Relaxed surfaces of CdSeGa4Sb4 (Imm2)

Miller indices refer to the conventional cell with roughly a = 4.3 Å, b = 21.4 Å, c = 6.0 Å. A slab's termination, or an adsorbate's site, needn't be the most stable one. Unless it was free, the lattice is the bulk crystal's, which may come from another functional.

A (100) slab (5 Cd, 20 Ga, 20 Sb and 5 Se atoms), relaxed in r2SCAN+rVV10:
50
Lattice="6.0665 0 0 0 21.3359 0 0 0 22.9223" pbc="T T F"
Sb 4.372 2.232 6.807
Sb 4.358 6.505 6.832
Sb 4.358 14.831 6.832
Sb 4.372 19.104 6.807
Se 4.841 10.668 7.008
Cd 5.856 0 7.571
Ga 5.658 4.338 7.588
Ga 5.658 16.998 7.588
Ga 5.771 8.513 7.678
Ga 5.771 12.823 7.678
Ga 3.248 2.098 9.185
Ga 3.123 6.282 9.213
Ga 3.123 15.054 9.213
Ga 3.248 19.238 9.185
Se 1.871 0 9.269
Sb 1.561 4.167 9.303
Sb 1.687 8.483 9.326
Cd 3.356 10.668 9.26
Sb 1.687 12.853 9.326
Sb 1.561 17.169 9.303
Cd 0.314 0 11.461
Sb 4.62 2.163 11.461
Ga 0.044 4.325 11.461
Sb 4.556 6.46 11.461
Ga 0.146 8.509 11.461
Se 4.936 10.668 11.461
Ga 0.146 12.826 11.461
Sb 4.556 14.876 11.461
Ga 0.044 17.011 11.461
Sb 4.62 19.173 11.461
Sb 1.561 4.167 13.62
Sb 1.687 8.483 13.596
Sb 1.687 12.853 13.596
Sb 1.561 17.169 13.62
Se 1.871 0 13.654
Ga 3.248 2.098 13.737
Ga 3.123 6.282 13.71
Cd 3.356 10.668 13.663
Ga 3.123 15.054 13.71
Ga 3.248 19.238 13.737
Ga 5.771 8.513 15.244
Ga 5.771 12.823 15.244
Ga 5.658 4.338 15.334
Ga 5.658 16.998 15.334
Cd 5.856 0 15.351
Se 4.841 10.668 15.914
Sb 4.372 2.232 16.115
Sb 4.358 6.505 16.09
Sb 4.358 14.831 16.09
Sb 4.372 19.104 16.115

A (152) slab (5 Cd, 20 Ga, 20 Sb and 5 Se atoms), relaxed in r2SCAN+rVV10 with the first 10 atoms held:
50
Lattice="10.4772 0 0 3.4672 12.33 0 0 0 23.2243" pbc="T T F"
Sb 2.568 3.66 11.469
Ga 6.932 6.119 11.471
Sb 9.548 6.262 11.549
Sb 6.101 8.588 11.549
Ga 3.515 1.211 11.592
Sb 6.116 1.263 11.592
Ga 10.429 3.798 11.555
Ga 3.5 8.613 11.594
Cd 10.556 11.023 11.686
Se 13.232 10.984 11.755
Sb 13.163 11.259 6.776
Sb 2.681 3.956 6.883
Sb 9.67 6.344 6.867
Sb 6.185 8.921 6.973
Se 6.298 1.207 7.377
Ga 3.649 9.021 7.637
Ga 10.672 4.069 7.663
Ga 7.197 6.588 7.677
Cd 3.679 1.591 7.834
Ga 10.795 11.376 7.797
Ga 3.375 4.938 9.25
Ga 10.386 7.336 9.237
Sb 6.026 4.896 9.297
Ga 7.004 2.452 9.399
Sb 9.619 2.471 9.43
Sb 2.544 7.46 9.407
Ga 6.919 9.823 9.361
Sb 9.549 9.81 9.427
Cd 3.47 12.144 9.359
Se 6.173 12.202 9.605
Sb 9.54 2.415 13.627
Ga 3.382 4.829 13.72
Sb 6.03 4.958 13.676
Sb 2.623 7.34 13.712
Sb 6.085 12.302 13.737
Ga 6.902 2.475 13.811
Ga 10.488 7.344 13.82
Cd 7.039 9.706 13.934
Se 9.75 9.752 13.933
Ga 3.462 12.272 13.855
Ga 3.692 1.642 15.393
Ga 10.707 3.983 15.357
Ga 7.26 6.474 15.4
Ga 10.792 11.412 15.415
Cd 3.818 8.95 15.59
Sb 6.187 1.343 16.118
Sb 2.718 3.926 16.157
Sb 9.739 6.298 16.157
Se 6.355 8.502 16.226
Sb 13.243 11.406 16.251

A (010) slab (1 Cd, 4 Ga, 4 Sb and 1 Se atoms), relaxed in r2SCAN+rVV10:
10
Lattice="4.2711 0 0 0 6.0665 0 0 0 23.0822" pbc="T T F"
Sb 2.136 1.568 7.012
Ga 0 0.237 7.683
Ga 2.136 2.888 9.311
Sb 0 4.384 9.377
Cd 0 0.05 11.541
Se 2.136 1.662 11.541
Sb 0 4.384 13.705
Ga 2.136 2.888 13.771
Ga 0 0.237 15.399
Sb 2.136 1.568 16.07

A (010) slab (2 Cd, 8 Ga, 8 Sb and 2 Se atoms), relaxed in r2SCAN+rVV10 with the first 12 atoms held:
20
Lattice="4.2711 0 0 0 6.0665 0 0 0 33.5847" pbc="T T F"
Sb 2.136 1.428 11.378
Ga 0 5.984 11.541
Ga 2.136 2.95 13.507
Sb 0 4.462 13.67
Ga 0 0.031 15.727
Sb 2.136 1.515 15.682
Cd 2.136 3.196 17.858
Se 0 4.81 17.858
Ga 0 0.031 19.989
Sb 2.136 1.515 20.034
Sb 0 4.462 22.046
Ga 2.136 2.95 22.209
Se 2.136 1.947 7.021
Cd 0 0.561 7.629
Ga 2.136 2.996 9.222
Sb 0 4.506 9.35
Sb 2.136 1.397 24.325
Ga 0 5.914 24.295
Ga 2.136 3.386 25.997
Sb 0 4.712 26.691
